Relaxed crystal structures

KNa9In2O8 (Pnma), relaxed in r2SCAN:
{"group": "Pnma", "cell": {"a": 17.914, "b": 7.233, "c": 9.071}, "sites": [["K", "4c", 0.0324, 0.25, 0.1395], ["Na", "4c", 0.1455, 0.25, 0.6753], ["Na", "4c", 0.3016, 0.25, 0.6796], ["Na", "4c", 0.3863, 0.25, 0.1532], ["Na", "8d", 0.0707, 0.0365, 0.4553], ["Na", "8d", 0.1198, 0.5051, 0.8982], ["Na", "8d", 0.2251, 0.5416, 0.451], ["In", "4c", 0.2153, 0.25, 0.2152], ["In", "4c", 0.4668, 0.25, 0.7419], ["O", "4c", 0.1577, 0.25, 0.4122], ["O", "4c", 0.1676, 0.25, 0.0082], ["O", "4c", 0.3773, 0.25, 0.8961], ["O", "4c", 0.4138, 0.25, 0.5408], ["O", "8d", 0.0326, 0.0225, 0.7009], ["O", "8d", 0.2169, 0.5162, 0.7157]]}

In2O3 (R-3c), relaxed in r2SCAN:
{"group": "R-3c", "cell": {"a": 5.508, "c": 14.559}, "sites": [["In", "12c", 0, 0, 0.3571], ["O", "18e", 0.2966, 0, 0.25]]}

In2O3 (C2/m), relaxed in r2SCAN:
{"group": "C2/m", "cell": {"a": 12.121, "b": 3.305, "c": 6.864, "beta": 106.29}, "sites": [["In", "4i", 0.1332, 0, 0.8246], ["In", "4i", 0.3513, 0, 0.6728], ["O", "4i", 0.2069, 0, 0.1443], ["O", "4i", 0.16, 0, 0.5327], ["O", "4i", 0.473, 0, 0.203]]}

InGaO3 (C2/m), relaxed in r2SCAN:
{"group": "C2/m", "cell": {"a": 12.982, "b": 3.227, "c": 6.019, "beta": 101.88}, "sites": [["Ga", "4i", 0.0904, 0, 0.7929], ["In", "4i", 0.3467, 0, 0.688], ["O", "4i", 0.1587, 0, 0.0898], ["O", "4i", 0.1711, 0, 0.5695], ["O", "4i", 0.4836, 0, 0.2524]]}

InO (Pbca), relaxed in r2SCAN:
{"group": "Pbca", "cell": {"a": 9.639, "b": 5.965, "c": 5.433}, "sites": [["In", "8c", 0.1356, 0.9394, 0.0417], ["O", "8c", 0.1997, 0.8726, 0.4019]]}

KIn2O3 (I4/mmm), relaxed in r2SCAN:
{"group": "I4/mmm", "cell": {"a": 3.934, "c": 27.4}, "sites": [["K", "4e", 0, 0, 0.2102], ["In", "4e", 0, 0, 0.0505], ["In", "4e", 0, 0, 0.3786], ["O", "8g", 0, 0.5, 0.0864], ["O", "4e", 0, 0, 0.3064]]}

In2O3 (Pbcn), relaxed in r2SCAN:
{"group": "Pbcn", "cell": {"a": 7.974, "b": 5.516, "c": 5.611}, "sites": [["In", "8d", 0.1146, 0.7525, 0.0288], ["O", "8d", 0.8492, 0.6096, 0.1045], ["O", "4c", 0, 0.0427, 0.25]]}
